Relaxed structures from a DFT study of Cu on N's site in free-standing monolayer h-BN

They can include metastable forms and reference structures, such as a clean host or a free molecule. Learned potentials proposed many of the starting structures, and made any amorphous part.

A slab (B81CuN80, charge -1, net moment 1 μB), relaxed in HSE06:
162
Lattice="22.4557 0 0 -11.2278 19.4472 0 0 0 16" pbc="T T F"
Cu -0.014 1.429 6.855
B 1.268 2.172 8.188
N 2.487 1.454 8.557
B 3.73 2.166 8.644
N 1.255 3.587 8.557
N 3.753 3.607 8.601
B 2.493 4.308 8.644
N 6.245 3.607 8.734
B 4.992 4.323 8.685
N 4.999 5.765 8.734
B 6.229 15.122 8.75
N 3.727 16.557 8.743
N 6.221 16.556 8.703
B 4.977 17.279 8.707
B 7.471 17.281 8.707
N 4.973 18.718 8.703
N 7.453 18.708 8.681
B 3.735 19.441 8.749
B 6.226 19.437 8.707
B 8.698 19.427 8.739
N 7.482 1.446 8.835
N 9.98 1.442 8.84
N 12.477 1.439 8.82
N 14.975 1.435 8.793
N 17.477 1.427 8.773
N 19.983 1.399 8.811
N 4.984 1.452 8.782
B 16.237 2.147 8.825
B 18.754 2.128 8.847
B 6.23 2.166 8.781
B 8.731 2.164 8.827
B 11.231 2.161 8.835
B 13.732 2.156 8.829
N 8.74 3.606 8.81
N 11.238 3.603 8.85
B 7.49 4.325 8.774
B 9.989 4.325 8.837
N 2.502 5.75 8.782
N 7.496 5.768 8.784
B 3.743 6.473 8.782
B 6.243 6.485 8.775
B 8.742 6.488 8.83
N 3.746 7.918 8.836
N 6.245 7.927 8.811
B 4.992 8.64 8.828
B 7.492 8.649 8.838
N 4.992 10.083 8.842
B 6.239 10.807 8.837
N 3.736 12.238 8.845
N 6.237 12.247 8.821
B 4.984 12.961 8.81
B 7.486 12.975 8.829
N 2.483 14.397 8.833
N 4.98 14.398 8.771
N 7.483 14.413 8.793
B 3.731 15.118 8.777
B 8.731 15.149 8.824
N 1.234 16.56 8.832
N 8.727 16.583 8.772
B 2.483 17.28 8.777
B 9.972 17.339 8.845
N -0.009 18.725 8.844
N 2.484 18.721 8.77
N 9.956 18.768 8.809
B 1.241 19.444 8.809
B 4.965 0.018 8.89
B 7.471 0.006 8.891
B 9.972 0.001 8.861
B 2.448 0.057 8.872
N 13.737 3.598 8.879
N 16.242 3.587 8.919
B 0.026 4.252 8.873
B 12.49 4.32 8.884
B 14.995 4.31 8.931
N 9.992 5.768 8.854
N 12.49 5.763 8.924
B 1.251 6.451 8.891
B 11.242 6.487 8.904
N 1.251 7.902 8.94
N 8.743 7.931 8.854
N 11.24 7.93 8.936
B 2.494 8.628 8.893
B 9.991 8.653 8.905
N 2.493 10.073 8.906
N 7.492 10.091 8.851
N 9.989 10.096 8.924
B 3.739 10.796 8.863
B 8.739 10.817 8.884
N 1.24 12.234 8.933
N 8.737 12.259 8.879
B 2.486 12.956 8.868
B 9.983 12.992 8.931
N -0.011 14.399 8.937
N 9.98 14.433 8.918
B 1.236 15.119 8.865
N -1.26 16.565 8.932
B -0.012 17.283 8.867
N -5.006 18.74 8.939
N -2.505 18.73 8.904
B -0.136 0.246 9.038
B -1.103 1.92 9.04
N 18.753 3.559 9.003
B 17.508 4.288 9.001
N 0.019 5.715 8.968
N 14.99 5.753 8.997
B 13.743 6.479 8.983
N 13.737 7.924 9.025
B 0.005 8.617 9.018
B 12.488 8.651 8.996
N 0 10.067 9.019
N 12.483 10.095 9.025
B 1.244 10.79 8.953
B 11.235 10.823 8.983
N -1.253 12.235 9.042
N 11.23 12.266 8.997
B -0.008 12.956 8.971
N -2.506 14.405 9.042
B -1.259 15.123 8.971
B 11.22 15.18 8.999
N -3.758 16.574 9.017
N 11.212 16.622 9.001
B -5.01 17.303 9.017
B -2.509 17.29 8.951
N -7.517 18.767 8.967
N -1.155 3.457 9.084
B -2.411 4.213 9.073
N -2.451 5.688 9.107
N 17.493 5.732 9.074
B -3.699 6.428 9.11
B -1.221 6.432 9.067
B 16.247 6.462 9.059
N -3.721 7.886 9.134
N -1.234 7.889 9.086
N 16.234 7.909 9.101
B -4.969 8.621 9.131
B -2.479 8.613 9.118
B 14.987 8.64 9.08
N -4.984 10.072 9.145
N -2.491 10.065 9.116
N 14.976 10.087 9.109
B -6.232 10.807 9.136
B -3.738 10.794 9.132
B -1.247 10.789 9.063
B 13.729 10.82 9.08
N -3.748 12.241 9.122
N -6.244 12.256 9.145
N 13.719 12.266 9.101
B -7.494 12.995 9.13
B -4.996 12.974 9.132
B -2.501 12.961 9.072
B 12.472 13 9.059
N -7.507 14.442 9.133
N -5.004 14.418 9.115
N 12.464 14.444 9.073
B -3.756 15.133 9.062
B -8.758 15.191 9.109
B -6.255 15.154 9.117
N -8.775 16.641 9.105
N -6.261 16.595 9.085
B -7.516 17.335 9.066
B -10.032 17.414 9.071
N -10.059 18.88 9.083

A slab (B81CuN80, charge -2), relaxed in HSE06:
162
Lattice="22.4557 0 0 -11.2278 19.4472 0 0 0 16" pbc="T T F"
Cu 0.006 1.444 6.903
B 1.327 2.207 8.174
N 2.506 1.461 8.561
N 1.271 3.601 8.561
B 3.75 2.174 8.692
N 3.763 3.613 8.672
B 2.51 4.321 8.692
N 4.992 1.455 8.837
N 6.25 3.61 8.836
B 5.003 4.329 8.779
N 2.508 5.756 8.837
N 5.004 5.769 8.836
B 4.972 0.019 8.916
B 2.458 0.058 8.853
N 7.486 1.448 8.926
N 17.47 1.425 8.926
N 19.971 1.398 8.911
B 18.737 2.131 8.945
B 6.24 2.17 8.865
B 8.735 2.166 8.939
N 8.743 3.607 8.926
B 0.032 4.261 8.853
B 7.496 4.328 8.887
N 7.498 5.77 8.899
B 1.254 6.457 8.917
B 3.751 6.48 8.866
B 6.249 6.488 8.888
B 8.745 6.49 8.94
N 3.749 7.92 8.928
N 6.248 7.929 8.927
B 4.995 8.643 8.94
B 6.227 15.119 8.939
N 3.727 16.557 8.944
N 6.219 16.554 8.913
N 8.722 16.578 8.926
B 4.974 17.277 8.919
B 7.465 17.275 8.903
B 9.966 17.322 8.946
N 4.971 18.716 8.912
N 7.449 18.706 8.884
N 9.948 18.757 8.911
B 3.731 19.441 8.938
B 6.218 19.435 8.902
B 8.687 19.421 8.894
B 7.475 0.007 8.963
B 9.973 0.002 8.979
B 22.327 0.206 9.026
N 9.981 1.443 8.965
N 12.476 1.439 8.97
N 14.972 1.434 8.955
B 21.322 1.946 9.026
B 16.229 2.148 8.96
B 11.231 2.162 8.969
B 13.728 2.157 8.972
N -1.158 3.461 9.04
N 11.238 3.604 8.971
N 13.736 3.599 8.99
N 16.238 3.589 9.002
N 18.75 3.564 9.03
B 9.991 4.326 8.952
B 12.489 4.322 8.988
B 14.991 4.313 9.01
B 17.501 4.294 9.036
N 0.019 5.716 8.957
N 9.994 5.768 8.959
N 12.49 5.764 9.002
N 14.989 5.755 9.037
B -1.222 6.436 9.043
B 11.242 6.488 8.988
B 13.741 6.481 9.028
N 1.252 7.903 8.975
N 8.745 7.931 8.959
N 11.241 7.93 9.003
N 13.737 7.925 9.044
B 0.005 8.62 9.029
B 2.496 8.63 8.964
B 7.495 8.65 8.953
B 9.992 8.653 8.989
B 12.489 8.651 9.031
N -0.001 10.066 9.043
N 2.494 10.073 8.992
N 4.993 10.083 8.966
N 7.492 10.091 8.972
N 9.989 10.095 9.003
N 12.484 10.095 9.044
B 1.244 10.791 9.019
B 3.74 10.797 8.981
B 6.24 10.806 8.97
B 8.74 10.815 8.989
B 11.236 10.82 9.029
N 1.24 12.234 9.02
N 3.737 12.237 8.985
N 6.237 12.246 8.972
N 8.737 12.257 8.991
N 11.231 12.264 9.037
B -0.008 12.956 9.038
B 2.487 12.956 8.997
B 4.984 12.959 8.97
B 7.485 12.971 8.973
B 9.983 12.987 9.011
N -0.012 14.398 9.027
N 2.483 14.397 8.986
N 4.979 14.398 8.955
N 7.481 14.41 8.956
N 9.98 14.429 9.003
B -1.26 15.123 9.037
B 1.236 15.119 8.999
B 3.731 15.117 8.96
B 8.727 15.141 8.961
B 11.221 15.17 9.036
N -3.758 16.574 9.042
N -1.261 16.565 9.019
N 1.234 16.56 8.985
N 11.214 16.617 9.03
B -7.513 17.332 9.042
B -5.008 17.302 9.028
B -2.508 17.29 9.018
B -0.012 17.284 8.996
B 2.482 17.28 8.96
N -5.005 18.741 8.973
N -2.505 18.731 8.99
N -0.009 18.725 8.983
N 2.483 18.721 8.954
N -7.515 18.767 8.956
N -10.057 18.875 9.04
B 1.24 19.445 8.969
B -2.42 4.224 9.054
N -2.453 5.691 9.072
N 17.492 5.736 9.069
B -3.703 6.433 9.081
B 16.243 6.466 9.062
N -3.722 7.888 9.093
N -1.235 7.889 9.064
N 16.234 7.911 9.078
B -4.97 8.623 9.091
B -2.481 8.616 9.085
B 14.986 8.642 9.068
N -4.984 10.073 9.097
N -2.492 10.065 9.087
N 14.977 10.088 9.079
B -6.232 10.807 9.092
B -3.739 10.794 9.094
B -1.248 10.789 9.067
B 13.73 10.818 9.068
N -3.749 12.241 9.091
N -1.255 12.234 9.063
N -6.244 12.255 9.097
N 13.721 12.264 9.078
B -7.492 12.992 9.091
B -4.997 12.973 9.094
B -2.502 12.961 9.074
B 12.474 12.995 9.062
N -7.506 14.441 9.092
N -5.005 14.417 9.087
N -2.507 14.404 9.063
N 12.466 14.441 9.069
B -3.756 15.132 9.066
B -8.756 15.184 9.081
B -6.255 15.152 9.084
N -8.773 16.638 9.072
N -6.261 16.594 9.063
B -10.027 17.4 9.054

A slab (B81CuN80, charge +2), relaxed in rev-vdW-DF2:
162
Lattice="22.5838 0 0 -11.2919 19.5581 0 0 0 16" pbc="T T F"
Cu -0.004 1.446 7.111
B 1.415 2.266 8.339
B 21.168 2.265 8.348
B 11.291 19.372 8.349
N 2.528 1.441 8.471
N 20.055 1.441 8.486
N -1.258 3.642 8.476
N 1.258 3.642 8.47
B 0 4.389 8.518
N -10.022 18.82 8.478
N 10.021 18.82 8.487
B -8.746 19.537 8.519
B 8.745 19.537 8.537
B 3.815 2.19 8.601
B 18.769 2.19 8.619
N 3.773 3.627 8.634
N 18.811 3.627 8.649
B 2.549 4.382 8.6
B 20.034 4.382 8.609
N 0 5.799 8.629
B 10.026 17.333 8.621
B 12.557 17.333 8.611
N -7.524 18.832 8.631
B 5.04 -0.001 8.685
B 17.544 -0.001 8.711
N 5.029 1.45 8.678
N 17.555 1.45 8.701
B 5.043 4.36 8.729
B 17.541 4.36 8.742
N -2.515 5.803 8.682
N 2.515 5.803 8.677
B -1.264 6.539 8.686
B 1.264 6.539 8.684
N -1.256 7.969 8.746
N 1.256 7.968 8.747
B 11.292 15.184 8.745
N -8.778 16.651 8.684
N -6.274 16.659 8.747
N 8.779 16.651 8.703
N 11.292 16.651 8.651
B -7.516 17.367 8.687
B 7.516 17.367 8.712
N -5.017 18.835 8.748
N 7.524 18.832 8.655
B 7.538 0.002 8.788
B 10.04 0.002 8.841
B 15.046 0.002 8.811
N 7.532 1.451 8.793
N 10.038 1.451 8.848
N 15.052 1.451 8.813
B 6.295 2.181 8.751
B 8.791 2.178 8.831
B 13.792 2.178 8.844
B 16.289 2.181 8.771
N 6.279 3.625 8.768
N 8.785 3.624 8.843
N 16.305 3.625 8.785
B 7.54 4.353 8.821
B 15.043 4.353 8.832
N 5.024 5.798 8.768
N 7.531 5.797 8.84
N 15.053 5.797 8.846
N 17.56 5.798 8.775
B 3.781 6.535 8.75
B 6.285 6.527 8.821
B 16.298 6.527 8.824
B 18.802 6.535 8.754
N -3.768 7.971 8.79
N 3.768 7.971 8.793
N 6.276 7.969 8.844
N 16.307 7.969 8.841
B -2.516 8.7 8.784
B 0 8.701 8.765
B 2.516 8.7 8.787
B 5.027 8.698 8.831
B 17.557 8.698 8.825
N -5.021 10.141 8.836
N -2.511 10.141 8.811
N 0 10.14 8.802
N 2.511 10.141 8.819
N 5.021 10.141 8.849
B -3.767 10.867 8.828
B -1.256 10.869 8.816
B 1.256 10.869 8.821
B 3.767 10.867 8.841
B 16.307 10.864 8.847
N -6.274 12.313 8.837
N -3.765 12.314 8.832
N -1.255 12.313 8.831
N 1.255 12.313 8.838
N 3.765 12.314 8.85
N 11.292 12.311 8.848
N 13.801 12.311 8.842
B -5.019 13.035 8.829
B -2.51 13.038 8.832
B 0 13.039 8.839
B 2.51 13.038 8.847
B 7.528 13.029 8.846
B 10.037 13.024 8.834
B 12.547 13.024 8.826
B 15.056 13.029 8.826
N -7.527 14.483 8.792
N -5.02 14.486 8.812
N -2.51 14.488 8.831
N 0 14.488 8.845
N 2.51 14.488 8.848
N 5.02 14.487 8.838
N 7.528 14.483 8.815
N 10.037 14.481 8.787
N 12.547 14.481 8.778
B -6.27 15.202 8.785
B -3.762 15.209 8.816
B -1.254 15.212 8.839
B 1.254 15.212 8.848
B 3.762 15.209 8.84
B 6.27 15.202 8.812
B 8.778 15.189 8.773
B 13.806 15.189 8.755
N -3.765 16.661 8.803
N -1.255 16.662 8.838
N 1.255 16.662 8.848
N 3.766 16.662 8.828
N 6.274 16.659 8.776
B -5.011 17.381 8.766
B -2.506 17.385 8.821
B 0 17.386 8.847
B 2.506 17.385 8.839
B 5.011 17.381 8.794
N -2.509 18.835 8.82
N 0 18.835 8.85
N 2.509 18.835 8.837
N 5.018 18.835 8.775
B 12.544 0.002 8.85
N 12.545 1.451 8.856
B 11.292 2.177 8.861
N 11.292 3.624 8.871
N 13.799 3.624 8.854
B 10.041 4.35 8.867
B 12.543 4.35 8.872
N 10.038 5.796 8.878
N 12.545 5.796 8.88
B 8.789 6.523 8.869
B 11.292 6.522 8.886
B 13.795 6.523 8.871
N 8.784 7.968 8.878
N 11.292 7.968 8.889
N 13.8 7.969 8.876
B 7.533 8.694 8.868
B 10.039 8.691 8.886
B 12.545 8.691 8.884
B 15.05 8.694 8.862
N 7.529 10.14 8.872
N 10.038 10.14 8.882
N 12.546 10.14 8.877
N 15.054 10.14 8.861
B 6.276 10.864 8.862
B 8.784 10.86 8.873
B 11.292 10.859 8.872
B 13.8 10.86 8.863
N 6.274 12.313 8.858
N 8.783 12.311 8.856
B 5.019 13.035 8.851

A slab (B81CuN80, charge +1, net moment 1 μB), relaxed in rev-vdW-DF2:
162
Lattice="22.5838 0 0 -11.2919 19.5581 0 0 0 16" pbc="T T F"
Cu -0.015 1.457 7.086
B 1.312 2.207 8.471
B 21.27 2.207 8.505
B 11.291 19.493 8.474
N 2.501 1.441 8.588
N 20.082 1.441 8.63
N -1.244 3.619 8.631
N 1.243 3.62 8.591
B 0 4.368 8.645
B 2.521 4.356 8.648
B 10.035 17.37 8.647
N -10.034 18.845 8.59
N 10.033 18.845 8.592
B -8.764 19.547 8.627
B 8.763 19.547 8.645
B 5.027 0 8.745
N 5.015 1.449 8.719
B 3.778 2.179 8.656
B 18.806 2.179 8.724
N 3.761 3.62 8.657
N 6.272 3.622 8.746
B 5.027 4.351 8.706
B 20.063 4.355 8.724
N 0 5.796 8.715
N 2.508 5.792 8.694
N 5.019 5.794 8.716
B 1.258 6.527 8.723
B 3.769 6.523 8.716
B 6.278 6.521 8.741
N 3.764 7.966 8.74
N 6.274 7.967 8.743
B 5.022 8.694 8.745
N 7.529 10.141 8.749
N 8.784 12.314 8.739
B 7.529 13.036 8.742
B 10.038 13.034 8.737
N 7.53 14.488 8.735
N 10.038 14.488 8.712
N 12.546 14.488 8.744
B 8.782 15.205 8.712
B 11.292 15.203 8.704
N -8.785 16.664 8.719
N 8.784 16.663 8.691
N 11.292 16.664 8.657
B -7.524 17.378 8.745
B 7.523 17.378 8.721
B 12.548 17.37 8.656
N -7.528 18.834 8.706
N 7.527 18.833 8.715
B 7.531 0.002 8.839
B 17.557 -0.001 8.772
N 17.569 1.449 8.782
N 7.526 1.45 8.818
B 6.279 2.176 8.762
B 8.784 2.175 8.847
B 16.306 2.176 8.837
N 8.782 3.623 8.829
N 16.313 3.622 8.849
N 18.823 3.62 8.75
B 7.532 4.349 8.781
B 17.559 4.35 8.819
N -2.507 5.791 8.782
N 7.528 5.795 8.768
N 10.037 5.795 8.836
N 17.566 5.793 8.849
B -1.258 6.527 8.772
B 8.785 6.52 8.795
B 18.815 6.522 8.837
N -1.255 7.966 8.818
N 1.255 7.967 8.764
N 8.783 7.968 8.779
N 11.292 7.968 8.837
B 0 8.695 8.808
B 2.512 8.695 8.763
B 7.53 8.693 8.755
B 10.038 8.692 8.798
N 0 10.139 8.843
N 2.51 10.14 8.79
N 5.019 10.14 8.758
N 10.038 10.141 8.778
N 12.546 10.141 8.834
B 1.256 10.866 8.83
B 3.766 10.866 8.782
B 6.275 10.865 8.753
B 8.784 10.863 8.753
B 11.292 10.863 8.793
N 3.765 12.314 8.799
N 6.274 12.314 8.756
N 11.292 12.314 8.765
N 13.8 12.315 8.827
B 2.51 13.038 8.837
B 5.019 13.037 8.78
B 12.547 13.034 8.779
B 15.055 13.036 8.845
N -7.53 14.489 8.817
N 5.02 14.488 8.789
B -6.273 15.209 8.838
B 3.764 15.211 8.829
B 6.272 15.208 8.761
B 13.801 15.206 8.761
N -6.276 16.662 8.808
N 3.766 16.661 8.842
N 6.275 16.661 8.762
B -5.017 17.384 8.835
B 5.016 17.383 8.807
N -5.021 18.836 8.809
N 5.02 18.835 8.817
B 10.038 0.002 8.897
B 12.546 0.001 8.905
B 15.053 0.001 8.862
N 12.547 1.45 8.904
N 15.058 1.45 8.87
N 10.036 1.45 8.886
B 11.292 2.175 8.896
B 13.799 2.175 8.893
N 11.292 3.623 8.887
N 13.802 3.623 8.895
B 10.038 4.348 8.853
B 12.545 4.348 8.892
B 15.053 4.348 8.881
N 12.547 5.795 8.885
N 15.056 5.795 8.889
B 11.292 6.52 8.855
B 13.799 6.521 8.89
B 16.307 6.521 8.881
N -3.764 7.965 8.87
N 13.801 7.968 8.885
N 16.31 7.967 8.894
B -5.021 8.693 8.892
B -2.512 8.694 8.861
B 12.546 8.692 8.855
B 15.054 8.693 8.891
N -5.019 10.14 8.903
N -2.51 10.139 8.889
N 15.055 10.141 8.885
B -6.275 10.865 8.894
B -3.765 10.866 8.904
B -1.255 10.866 8.88
B 13.8 10.864 8.851
N -6.275 12.315 8.885
N -3.765 12.314 8.91
N -1.255 12.313 8.901
N 1.255 12.313 8.855
B -5.02 13.038 8.896
B -2.51 13.038 8.911
B 0 13.039 8.889
N -5.021 14.488 8.883
N -2.511 14.488 8.913
N 0 14.487 8.905
N 2.51 14.488 8.855
B -3.764 15.211 8.896
B -1.255 15.212 8.914
B 1.255 15.212 8.889
N -3.767 16.662 8.882
N -1.256 16.662 8.914
N 1.255 16.661 8.901
B -2.509 17.386 8.896
B 0 17.386 8.912
B 2.509 17.385 8.88
N -2.511 18.836 8.884
N 0 18.835 8.911
N 2.511 18.835 8.889

A slab (B81CuN80), relaxed in rev-vdW-DF2:
162
Lattice="22.5838 0 0 -11.2919 19.5581 0 0 0 16" pbc="T T F"
N 2.473 5.731 7.049
B 3.732 6.477 7.039
N 1.245 7.937 7.036
N 3.747 7.936 7.021
N 6.26 7.958 7.04
B 2.498 8.668 7.018
B 5.003 8.675 7.023
B 7.515 8.691 7.049
N 0.002 10.125 7.043
N 2.508 10.123 7.01
N 5.014 10.131 7.011
N 7.523 10.144 7.037
B 1.257 10.852 7.023
B 3.762 10.857 7.006
B 6.269 10.868 7.018
B 8.777 10.877 7.049
N 1.262 12.304 7.024
N 3.771 12.31 7.004
N 6.28 12.323 7.011
N 8.785 12.331 7.04
B 0.009 13.03 7.047
B 2.517 13.034 7.015
B 5.025 13.045 7.006
B 7.535 13.061 7.022
N 2.522 14.486 7.024
N 5.033 14.498 7.01
N 7.547 14.518 7.021
B 1.267 15.209 7.046
B 3.776 15.217 7.022
B 6.289 15.233 7.018
B 8.803 15.261 7.038
N 3.779 16.667 7.042
N 6.296 16.685 7.035
N 8.82 16.724 7.049
B 12.553 0.001 7.098
B 15.063 0.007 7.107
B 0.118 0.166 7.12
N 7.529 1.443 7.133
N 10.038 1.447 7.118
N 12.545 1.451 7.112
N 15.053 1.455 7.134
B 1.17 1.987 7.12
B 3.753 2.146 7.141
B 6.27 2.163 7.13
B 8.781 2.17 7.121
B 11.289 2.175 7.116
B 13.797 2.178 7.128
N 1.176 3.496 7.094
N 3.734 3.588 7.09
N 6.257 3.611 7.106
N 8.772 3.62 7.112
N 11.283 3.624 7.118
N 13.791 3.627 7.139
B 2.449 4.263 7.069
B 4.992 4.323 7.082
B 7.513 4.339 7.099
B 10.026 4.347 7.111
B 12.536 4.351 7.127
N -0.017 5.755 7.139
N 4.997 5.771 7.054
N 7.512 5.789 7.08
N 10.024 5.797 7.103
N 12.534 5.801 7.126
B 1.234 6.48 7.064
B 6.253 6.506 7.057
B 8.768 6.519 7.085
B 11.279 6.525 7.11
B 13.788 6.527 7.137
N -3.771 7.967 7.135
N -1.259 7.951 7.103
N 8.771 7.97 7.072
N 11.28 7.975 7.102
N 13.79 7.976 7.126
N 16.3 7.974 7.14
B -2.511 8.683 7.107
B -0.003 8.673 7.058
B 10.026 8.699 7.082
B 12.535 8.701 7.11
B 15.046 8.699 7.127
B 17.559 8.694 7.128
N -5.021 10.141 7.113
N -2.508 10.132 7.086
N 15.049 10.148 7.119
N 10.03 10.151 7.072
N 12.538 10.151 7.103
B -6.276 10.867 7.116
B -3.762 10.859 7.099
B -1.251 10.854 7.063
B 11.285 10.879 7.085
B 13.795 10.875 7.111
N -6.272 12.315 7.119
N -3.758 12.307 7.099
N -1.247 12.304 7.063
N 11.289 12.331 7.08
N 13.798 12.324 7.112
B -7.526 13.042 7.122
B -5.012 13.032 7.115
B -2.5 13.03 7.086
B 10.039 13.063 7.057
B 12.545 13.055 7.099
N -7.522 14.489 7.133
N -5.007 14.479 7.127
N -2.497 14.479 7.097
N 0.012 14.481 7.057
N 10.047 14.518 7.054
N 12.548 14.507 7.105
B -8.775 15.22 7.13
B -6.261 15.203 7.14
B -3.751 15.203 7.12
B -1.242 15.205 7.084
B 11.299 15.246 7.082
N -3.748 16.651 7.132
N -1.241 16.654 7.097
N 1.267 16.659 7.063
N 11.306 16.704 7.09
B -10.019 17.407 7.141
B -5 17.374 7.149
B -2.495 17.378 7.12
B 0.012 17.382 7.086
B 2.522 17.387 7.062
B 5.034 17.398 7.057
B 7.552 17.423 7.063
B 10.079 17.479 7.069
N -2.496 18.828 7.127
N 0.009 18.832 7.099
N 2.518 18.837 7.085
N 5.031 18.846 7.102
N 7.554 18.869 7.139
N 10.107 18.965 7.094
B -3.75 19.552 7.14
B -1.246 19.556 7.115
B 17.578 0.016 7.158
B 20.101 0.049 7.243
N 2.51 1.407 7.166
N 5.019 1.434 7.151
N 17.559 1.462 7.218
B 16.302 2.183 7.185
N 16.296 3.631 7.207
B -0.029 4.299 7.243
B 15.043 4.354 7.167
N -2.524 5.794 7.218
N 15.042 5.803 7.16
N 17.55 5.803 7.208
B -1.262 6.5 7.159
B 16.297 6.527 7.168
B 18.807 6.521 7.185
N -6.254 16.648 7.155
N -8.769 16.667 7.15
B -7.504 17.37 7.161
N -7.491 18.812 7.168
N -4.998 18.823 7.155
N -10 18.854 7.166
B -8.732 19.529 7.162
B -6.249 19.545 7.161
B 17.546 4.357 7.259
B 18.798 2.19 7.358
N 18.796 3.636 7.365
B 20.049 4.357 7.358
N 20.051 1.469 7.505
N -1.284 3.632 7.505
B 21.205 2.245 7.881
Cu 0.018 1.438 8.996

A slab (B81CuN80, charge -1, net moment 1 μB), relaxed in rev-vdW-DF2:
162
Lattice="22.5838 0 0 -11.2919 19.5581 0 0 0 16" pbc="T T F"
Cu -0.081 1.403 6.872
B 1.414 2.265 7.834
N 2.564 1.493 8.303
N 1.32 3.647 8.304
B 2.473 0.067 8.512
B 3.793 2.197 8.529
B 0.04 4.282 8.512
B 2.544 4.36 8.53
B 22.416 0.2 8.625
B 21.419 1.927 8.625
N -1.172 3.485 8.63
N 3.809 3.648 8.553
N 0.023 5.752 8.647
N -7.554 18.875 8.646
N -10.115 18.973 8.63
B 5.003 0.021 8.7
N 5.038 1.467 8.696
B -2.431 4.242 8.722
B 5.043 4.36 8.72
N -2.469 5.725 8.717
N 2.535 5.802 8.697
B -1.229 6.471 8.705
B 1.265 6.495 8.701
N -8.823 16.73 8.719
N -6.296 16.687 8.75
B -7.557 17.432 8.705
B -10.088 17.505 8.723
B 6.284 2.184 8.791
N 6.297 3.634 8.804
N 18.853 3.582 8.821
N 5.041 5.809 8.805
N 17.591 5.768 8.815
B -3.723 6.467 8.762
B 3.779 6.523 8.793
B 16.338 6.501 8.849
N -3.744 7.933 8.762
N -1.243 7.936 8.75
N 1.261 7.952 8.784
N 16.327 7.956 8.823
B -4.998 8.671 8.786
B -2.495 8.664 8.763
B 0.004 8.669 8.788
N -5.013 10.13 8.781
N -2.507 10.123 8.786
N -0.002 10.125 8.838
N 15.063 10.145 8.828
B -6.267 10.869 8.795
B -3.761 10.856 8.785
B -1.256 10.85 8.826
N -6.28 12.325 8.782
N -3.771 12.311 8.796
N 13.799 12.334 8.825
B -5.026 13.047 8.785
B -2.518 13.034 8.837
B -7.536 13.067 8.787
N -7.548 14.522 8.763
N -5.033 14.499 8.786
N 12.536 14.523 8.818
B -6.291 15.239 8.764
B -3.778 15.218 8.825
B -8.807 15.273 8.764
N -3.779 16.667 8.836
N 11.274 16.709 8.824
B -5.037 17.4 8.787
N -5.029 18.847 8.782
B 7.518 0.007 8.854
N 20.059 1.394 8.886
N 7.536 1.456 8.868
B 18.839 2.134 8.915
B 8.788 2.178 8.933
N 8.797 3.628 8.944
N 16.33 3.608 8.944
B 17.604 4.313 8.858
B 7.543 4.355 8.892
N 7.546 5.805 8.921
N 15.075 5.788 8.91
B 6.288 6.528 8.894
B 13.822 6.518 8.929
N 3.774 7.972 8.872
N 6.286 7.978 8.947
N 13.816 7.97 8.902
B 2.51 8.681 8.857
B 5.025 8.694 8.936
B 12.562 8.701 8.924
B 15.073 8.691 8.851
N 2.507 10.132 8.918
N 12.556 10.153 8.903
B 1.249 10.852 8.901
B 11.301 10.885 8.932
B 13.808 10.881 8.852
N -1.263 12.304 8.861
N 1.244 12.303 8.949
N 11.295 12.335 8.914
B -0.011 13.028 8.923
B 12.545 13.072 8.852
N -2.523 14.485 8.86
N 10.035 14.511 8.948
B -1.269 15.208 8.922
B 11.283 15.262 8.862
N -1.27 16.657 8.947
B -2.524 17.387 8.898
B 10.012 17.421 8.917
N -2.518 18.836 8.914
N 9.982 18.848 8.886
B 10.028 0 8.974
N 12.545 1.446 9.045
N 17.56 1.429 9.021
N 10.04 1.45 8.981
B 11.295 2.173 9.013
B 13.806 2.168 9.039
B 16.319 2.158 9.011
N 11.304 3.624 9.004
N 13.814 3.619 9.002
B 12.562 4.346 8.995
B 15.079 4.336 8.954
B 10.05 4.351 8.978
N 10.054 5.802 8.979
N 12.563 5.798 8.972
B 8.798 6.528 8.963
B 11.309 6.525 8.974
N 8.797 7.979 8.981
N 11.307 7.977 8.963
B 7.539 8.701 8.981
B 10.051 8.704 8.976
N 5.021 10.143 8.986
N 7.536 10.15 9.008
N 10.048 10.155 8.975
B 3.76 10.858 8.978
B 6.275 10.868 9.018
B 8.79 10.879 8.999
N 3.755 12.306 9.025
N 8.786 12.327 9.008
B 2.497 13.028 9.011
B 7.526 13.045 9.044
B 10.039 13.064 8.958
N -0.015 14.479 8.96
B 1.239 15.203 9.023
B 8.774 15.227 9.015
N 8.763 16.666 9.024
B -0.015 17.38 9.008
N -0.012 18.83 9.021
B 8.727 19.526 8.978
N 15.052 1.44 9.06
N 6.27 12.315 9.051
B 5.01 13.031 9.061
N 2.492 14.476 9.052
N 5.002 14.476 9.098
N 7.519 14.489 9.065
B 3.747 15.201 9.094
B 6.258 15.203 9.1
N 3.741 16.647 9.119
N 6.247 16.644 9.122
N 1.236 16.652 9.05
B 2.491 17.376 9.092
B 4.997 17.373 9.128
B 7.502 17.371 9.082
N 2.491 18.825 9.094
N 4.991 18.819 9.12
N 7.48 18.806 9.082
B 3.749 19.549 9.096
B 6.248 19.542 9.08
B 1.244 19.554 9.056
